Relaxed structures from a DFT study of cyclo[C(CH2CH3)(O)CHCHCHCH] adsorbed on Ru(10-15)

They can include metastable forms and reference structures, such as a clean host or a free molecule. Learned potentials proposed many of the starting structures, and made any amorphous part.

A slab (C7H9ORu80), relaxed in rev-vdW-DF2 with the first 40 atoms held:
97
Lattice="12.5651 0 0 -1.1695 10.7792 0 0 0 25" pbc="T T F"
Ru 6.883 0.747 6
Ru 6.591 3.442 6
Ru 6.299 6.136 6
Ru 6.006 8.831 6
Ru 0.308 0.034 6.134
Ru 0.016 2.728 6.134
Ru -0.276 5.423 6.134
Ru -0.569 8.118 6.134
Ru 4.544 1.856 6.803
Ru 4.252 4.551 6.803
Ru 3.96 7.246 6.803
Ru 3.667 9.941 6.803
Ru 10.535 1.143 6.937
Ru 10.242 3.838 6.937
Ru 9.95 6.533 6.937
Ru 9.657 9.227 6.937
Ru 2.498 0.271 7.607
Ru 2.205 2.966 7.607
Ru 1.913 5.661 7.607
Ru 1.621 8.355 7.607
Ru 8.196 2.252 7.741
Ru 7.903 4.947 7.741
Ru 7.611 7.642 7.741
Ru 7.318 10.337 7.741
Ru 0.159 1.381 8.411
Ru -0.134 4.075 8.411
Ru -0.426 6.77 8.411
Ru -0.718 9.465 8.411
Ru 6.149 0.667 8.544
Ru 5.857 3.362 8.544
Ru 5.564 6.057 8.544
Ru 5.272 8.752 8.544
Ru 10.385 2.49 9.214
Ru 10.092 5.185 9.214
Ru 9.8 7.88 9.214
Ru 9.508 10.574 9.214
Ru 3.81 1.777 9.348
Ru 3.518 4.471 9.348
Ru 3.225 7.166 9.348
Ru 2.933 9.861 9.348
Ru 8.337 0.897 10.001
Ru 8.045 3.603 10
Ru 7.779 6.293 10.013
Ru 7.469 8.989 10.008
Ru 1.771 0.195 10.119
Ru 1.47 2.883 10.116
Ru 1.182 5.581 10.117
Ru 0.891 8.274 10.117
Ru 5.993 2.008 10.798
Ru 5.708 4.7 10.796
Ru 5.42 7.407 10.807
Ru 5.128 10.096 10.795
Ru 11.972 1.305 10.943
Ru 11.696 4 10.935
Ru 11.381 6.695 10.939
Ru 11.088 9.383 10.936
Ru 3.634 3.118 11.644
Ru 3.339 5.818 11.647
Ru 3.046 8.511 11.639
Ru 3.924 0.432 11.652
Ru 9.639 2.389 11.687
Ru 9.044 7.816 11.737
Ru 8.751 10.487 11.733
Ru 9.323 5.093 11.811
Ru 1.593 1.524 12.329
Ru 1.322 4.227 12.318
Ru 1.003 6.927 12.33
Ru 0.695 9.625 12.323
Ru 7.542 0.808 12.466
Ru 7.285 3.514 12.498
Ru 6.946 6.231 12.464
Ru 6.671 8.915 12.478
Ru 11.781 2.685 13.127
Ru 11.647 5.372 13.119
Ru 11.303 8.069 13.085
Ru 11.013 10.725 13.088
Ru 5.317 1.947 13.233
Ru 4.989 4.643 13.233
Ru 4.715 7.333 13.236
Ru 4.434 10.03 13.229
O 8.649 4.55 13.736
C 10.309 2.877 14.729
C 9.503 4.192 14.84
H 9.775 1.943 14.927
C 10.616 5.239 14.996
C 11.633 3.122 15.245
C 11.831 4.564 15.313
H 10.371 6.229 15.391
H 7.142 5.642 15.545
H 12.249 2.415 15.803
H 0.138 5.027 15.775
H 7.894 3.254 15.893
C 8.586 4.096 16.078
C 7.792 5.363 16.388
H 8.448 6.219 16.604
H 9.214 3.812 16.939
H 7.152 5.206 17.269

A slab (C7H9ORu80), relaxed in rev-vdW-DF2 with the first 40 atoms held:
97
Lattice="12.5651 0 0 -1.1695 10.7792 0 0 0 25" pbc="T T F"
Ru 6.883 0.747 6
Ru 6.591 3.442 6
Ru 6.299 6.136 6
Ru 6.006 8.831 6
Ru 0.308 0.034 6.134
Ru 0.016 2.728 6.134
Ru -0.276 5.423 6.134
Ru -0.569 8.118 6.134
Ru 4.544 1.856 6.803
Ru 4.252 4.551 6.803
Ru 3.96 7.246 6.803
Ru 3.667 9.941 6.803
Ru 10.535 1.143 6.937
Ru 10.242 3.838 6.937
Ru 9.95 6.533 6.937
Ru 9.657 9.227 6.937
Ru 2.498 0.271 7.607
Ru 2.205 2.966 7.607
Ru 1.913 5.661 7.607
Ru 1.621 8.355 7.607
Ru 8.196 2.252 7.741
Ru 7.903 4.947 7.741
Ru 7.611 7.642 7.741
Ru 7.318 10.337 7.741
Ru 0.159 1.381 8.411
Ru -0.134 4.075 8.411
Ru -0.426 6.77 8.411
Ru -0.718 9.465 8.411
Ru 6.149 0.667 8.544
Ru 5.857 3.362 8.544
Ru 5.564 6.057 8.544
Ru 5.272 8.752 8.544
Ru 10.385 2.49 9.214
Ru 10.092 5.185 9.214
Ru 9.8 7.88 9.214
Ru 9.508 10.574 9.214
Ru 3.81 1.777 9.348
Ru 3.518 4.471 9.348
Ru 3.225 7.166 9.348
Ru 2.933 9.861 9.348
Ru 8.362 0.904 10.018
Ru 8.056 3.601 10.008
Ru 7.777 6.3 10.017
Ru 7.453 8.988 9.991
Ru 1.768 0.193 10.114
Ru 1.474 2.885 10.116
Ru 1.184 5.582 10.116
Ru 0.89 8.274 10.114
Ru 5.998 2.022 10.79
Ru 5.708 4.704 10.792
Ru 5.408 7.407 10.801
Ru 5.115 10.095 10.8
Ru 11.967 1.298 10.938
Ru 11.673 3.993 10.931
Ru 11.382 6.689 10.938
Ru 11.135 9.388 10.937
Ru 3.932 0.434 11.643
Ru 3.629 3.122 11.637
Ru 3.34 5.812 11.645
Ru 3.046 8.504 11.638
Ru 9.626 2.411 11.738
Ru 9.333 5.099 11.739
Ru 9.051 7.78 11.775
Ru 8.754 10.508 11.773
Ru 1.595 1.543 12.326
Ru 1.278 4.228 12.322
Ru 1.01 6.917 12.327
Ru 0.772 9.628 12.314
Ru 7.521 0.855 12.467
Ru 7.255 3.515 12.476
Ru 6.944 6.17 12.467
Ru 6.614 8.899 12.516
Ru 11.887 2.676 13.083
Ru 11.595 5.325 13.082
Ru 11.345 8.046 13.117
Ru 11.051 10.744 13.118
Ru 5.305 1.943 13.232
Ru 5.012 4.633 13.232
Ru 4.712 7.318 13.232
Ru 4.415 10.031 13.231
O 8.486 9.099 13.394
C 9.103 9.167 14.769
C 10.165 8.078 14.902
C 9.904 10.461 14.903
H 10.557 0.588 15.233
H 9.856 7.082 15.234
C 11.411 8.684 15.266
C 11.252 10.139 15.266
H 7.421 8.091 15.535
H 7.227 9.853 15.534
H 0.551 0.032 15.769
H -0.329 8.178 15.768
C 7.943 9.04 15.752
C 8.38 9.089 17.215
H 9.076 8.272 17.455
H 8.883 10.038 17.453
H 7.509 8.995 17.878

A slab (C7H9ORu80), relaxed in rev-vdW-DF2 with the first 40 atoms held:
97
Lattice="12.5651 0 0 -1.1695 10.7792 0 0 0 25" pbc="T T F"
Ru 6.883 0.747 6
Ru 6.591 3.442 6
Ru 6.299 6.136 6
Ru 6.006 8.831 6
Ru 0.308 0.034 6.134
Ru 0.016 2.728 6.134
Ru -0.276 5.423 6.134
Ru -0.569 8.118 6.134
Ru 4.544 1.856 6.803
Ru 4.252 4.551 6.803
Ru 3.96 7.246 6.803
Ru 3.667 9.941 6.803
Ru 10.535 1.143 6.937
Ru 10.242 3.838 6.937
Ru 9.95 6.533 6.937
Ru 9.657 9.227 6.937
Ru 2.498 0.271 7.607
Ru 2.205 2.966 7.607
Ru 1.913 5.661 7.607
Ru 1.621 8.355 7.607
Ru 8.196 2.252 7.741
Ru 7.903 4.947 7.741
Ru 7.611 7.642 7.741
Ru 7.318 10.337 7.741
Ru 0.159 1.381 8.411
Ru -0.134 4.075 8.411
Ru -0.426 6.77 8.411
Ru -0.718 9.465 8.411
Ru 6.149 0.667 8.544
Ru 5.857 3.362 8.544
Ru 5.564 6.057 8.544
Ru 5.272 8.752 8.544
Ru 10.385 2.49 9.214
Ru 10.092 5.185 9.214
Ru 9.8 7.88 9.214
Ru 9.508 10.574 9.214
Ru 3.81 1.777 9.348
Ru 3.518 4.471 9.348
Ru 3.225 7.166 9.348
Ru 2.933 9.861 9.348
Ru 8.364 0.904 10.019
Ru 8.056 3.602 10.008
Ru 7.778 6.301 10.017
Ru 7.454 8.989 9.99
Ru 1.768 0.193 10.113
Ru 1.474 2.885 10.116
Ru 1.185 5.582 10.116
Ru 0.89 8.274 10.113
Ru 5.998 2.022 10.79
Ru 5.709 4.705 10.791
Ru 5.407 7.405 10.8
Ru 5.116 10.094 10.8
Ru 11.967 1.299 10.938
Ru 11.673 3.992 10.931
Ru 11.382 6.687 10.937
Ru 11.135 9.389 10.935
Ru 3.932 0.434 11.642
Ru 3.629 3.121 11.637
Ru 3.34 5.812 11.645
Ru 3.048 8.504 11.639
Ru 9.626 2.413 11.739
Ru 9.334 5.099 11.74
Ru 9.046 7.79 11.781
Ru 8.752 10.505 11.781
Ru 1.595 1.542 12.326
Ru 1.279 4.228 12.321
Ru 1.013 6.915 12.325
Ru 0.773 9.629 12.312
Ru 7.521 0.857 12.465
Ru 7.254 3.516 12.476
Ru 6.944 6.171 12.468
Ru 6.621 8.896 12.507
Ru 11.886 2.674 13.083
Ru 11.596 5.324 13.081
Ru 11.347 8.045 13.109
Ru 11.058 10.741 13.117
Ru 5.304 1.944 13.23
Ru 5.012 4.633 13.231
Ru 4.713 7.319 13.232
Ru 4.411 10.03 13.231
O 8.48 9.123 13.428
C 9.123 9.163 14.792
C 10.172 8.055 14.891
C 9.95 10.442 14.925
H 6.675 10.571 15.125
H 9.847 7.061 15.213
H 10.638 0.581 15.267
C 11.431 8.634 15.256
C 11.297 10.09 15.262
H 7.407 8.119 15.507
H -0.319 8.112 15.756
C 8.011 8.988 15.83
H -0.551 10.749 15.75
C 7.116 10.201 16.067
H 8.834 0.254 16.532
H 6.284 9.935 16.735
H 8.5 8.695 16.775

A slab (C7H9ORu80), relaxed in rev-vdW-DF2 with the first 40 atoms held:
97
Lattice="12.5651 0 0 -1.1695 10.7792 0 0 0 25" pbc="T T F"
Ru 6.883 0.747 6
Ru 6.591 3.442 6
Ru 6.299 6.136 6
Ru 6.006 8.831 6
Ru 0.308 0.034 6.134
Ru 0.016 2.728 6.134
Ru -0.276 5.423 6.134
Ru -0.569 8.118 6.134
Ru 4.544 1.856 6.803
Ru 4.252 4.551 6.803
Ru 3.96 7.246 6.803
Ru 3.667 9.941 6.803
Ru 10.535 1.143 6.937
Ru 10.242 3.838 6.937
Ru 9.95 6.533 6.937
Ru 9.657 9.227 6.937
Ru 2.498 0.271 7.607
Ru 2.205 2.966 7.607
Ru 1.913 5.661 7.607
Ru 1.621 8.355 7.607
Ru 8.196 2.252 7.741
Ru 7.903 4.947 7.741
Ru 7.611 7.642 7.741
Ru 7.318 10.337 7.741
Ru 0.159 1.381 8.411
Ru -0.134 4.075 8.411
Ru -0.426 6.77 8.411
Ru -0.718 9.465 8.411
Ru 6.149 0.667 8.544
Ru 5.857 3.362 8.544
Ru 5.564 6.057 8.544
Ru 5.272 8.752 8.544
Ru 10.385 2.49 9.214
Ru 10.092 5.185 9.214
Ru 9.8 7.88 9.214
Ru 9.508 10.574 9.214
Ru 3.81 1.777 9.348
Ru 3.518 4.471 9.348
Ru 3.225 7.166 9.348
Ru 2.933 9.861 9.348
Ru 8.354 0.911 10.035
Ru 8.066 3.599 10.026
Ru 7.757 6.293 10.003
Ru 7.468 8.99 10.01
Ru 1.764 0.192 10.111
Ru 1.47 2.885 10.11
Ru 1.187 5.577 10.111
Ru 0.892 8.274 10.109
Ru 5.998 2.028 10.794
Ru 5.711 4.71 10.799
Ru 5.411 7.402 10.792
Ru 5.101 10.09 10.78
Ru 11.987 1.293 10.918
Ru 11.686 4.001 10.936
Ru 11.386 6.681 10.929
Ru 11.094 9.376 10.933
Ru 3.916 0.424 11.639
Ru 3.623 3.121 11.648
Ru 3.351 5.831 11.638
Ru 3.047 8.5 11.638
Ru 9.333 5.123 11.732
Ru 9.06 7.778 11.714
Ru 9.585 2.42 11.803
Ru 8.739 10.476 11.815
Ru 1.567 1.535 12.341
Ru 1.302 4.221 12.331
Ru 0.989 6.925 12.32
Ru 0.711 9.615 12.328
Ru 7.505 0.856 12.51
Ru 7.225 3.553 12.476
Ru 6.958 6.21 12.468
Ru 6.703 8.933 12.499
Ru 11.925 2.65 13.068
Ru 11.618 5.373 13.086
Ru 11.338 8.019 13.08
Ru 11.045 10.707 13.084
Ru 5.243 1.98 13.232
Ru 5.002 4.649 13.227
Ru 4.715 7.313 13.23
Ru 4.362 9.998 13.237
O 10.068 2.333 13.864
C 8.946 10.604 14.025
C 7.825 9.624 14.27
C 8.138 1.053 14.571
C 9.656 1.185 14.619
H 9.875 10.197 14.582
C 6.646 10.427 14.569
H 8.019 8.683 14.794
H 5.785 10.008 15.122
H 7.541 1.748 15.173
C 10.195 1.422 16.044
H 11.293 1.524 15.954
H 9.813 2.402 16.374
H 9.095 10.144 16.798
C 9.853 0.348 17.073
H 8.766 0.236 17.2
H 10.275 0.616 18.052

A slab (C7H9ORu80), relaxed in rev-vdW-DF2 with the first 40 atoms held:
97
Lattice="12.5651 0 0 -1.1695 10.7792 0 0 0 25" pbc="T T F"
Ru 6.883 0.747 6
Ru 6.591 3.442 6
Ru 6.299 6.136 6
Ru 6.006 8.831 6
Ru 0.308 0.034 6.134
Ru 0.016 2.728 6.134
Ru -0.276 5.423 6.134
Ru -0.569 8.118 6.134
Ru 4.544 1.856 6.803
Ru 4.252 4.551 6.803
Ru 3.96 7.246 6.803
Ru 3.667 9.941 6.803
Ru 10.535 1.143 6.937
Ru 10.242 3.838 6.937
Ru 9.95 6.533 6.937
Ru 9.657 9.227 6.937
Ru 2.498 0.271 7.607
Ru 2.205 2.966 7.607
Ru 1.913 5.661 7.607
Ru 1.621 8.355 7.607
Ru 8.196 2.252 7.741
Ru 7.903 4.947 7.741
Ru 7.611 7.642 7.741
Ru 7.318 10.337 7.741
Ru 0.159 1.381 8.411
Ru -0.134 4.075 8.411
Ru -0.426 6.77 8.411
Ru -0.718 9.465 8.411
Ru 6.149 0.667 8.544
Ru 5.857 3.362 8.544
Ru 5.564 6.057 8.544
Ru 5.272 8.752 8.544
Ru 10.385 2.49 9.214
Ru 10.092 5.185 9.214
Ru 9.8 7.88 9.214
Ru 9.508 10.574 9.214
Ru 3.81 1.777 9.348
Ru 3.518 4.471 9.348
Ru 3.225 7.166 9.348
Ru 2.933 9.861 9.348
Ru 8.335 0.912 10.002
Ru 8.053 3.602 10.009
Ru 7.778 6.301 10.012
Ru 7.462 8.985 9.999
Ru 1.763 0.194 10.117
Ru 1.477 2.881 10.119
Ru 1.183 5.584 10.116
Ru 0.889 8.273 10.118
Ru 6.005 2.021 10.793
Ru 5.713 4.71 10.809
Ru 5.415 7.415 10.797
Ru 5.113 10.105 10.798
Ru 11.973 1.294 10.941
Ru 11.673 3.993 10.936
Ru 11.383 6.681 10.938
Ru 11.111 9.381 10.935
Ru 3.626 3.121 11.642
Ru 3.341 5.812 11.647
Ru 3.048 8.511 11.64
Ru 3.929 0.424 11.654
Ru 9.628 2.413 11.731
Ru 9.34 5.085 11.738
Ru 8.756 10.512 11.686
Ru 9.029 7.803 11.811
Ru 1.591 1.546 12.329
Ru 1.283 4.221 12.322
Ru 0.998 6.922 12.333
Ru 0.74 9.629 12.317
Ru 7.541 0.833 12.466
Ru 7.257 3.506 12.477
Ru 6.951 6.188 12.467
Ru 6.699 8.915 12.496
Ru 11.889 2.667 13.088
Ru 11.598 5.321 13.085
Ru 11.356 8.03 13.12
Ru 10.911 10.682 13.126
Ru 5.312 1.938 13.23
Ru 5.009 4.63 13.237
Ru 4.699 7.318 13.233
Ru 4.44 10.018 13.231
O 8.253 8.191 13.732
C 9.526 10.174 14.735
C 9.013 8.72 14.842
H 9.981 0.197 14.941
C 10.316 7.926 14.998
C 10.878 10.207 15.238
C 11.369 8.835 15.308
H 10.27 6.907 15.395
H 12.504 0.246 15.798
H -0.248 8.564 15.773
H 7.161 9.149 15.824
H 7.769 7.506 16.092
C 8.071 8.566 16.056
C 8.654 8.997 17.4
H 8.906 10.067 17.412
H 9.566 8.433 17.644
H 7.925 8.816 18.202
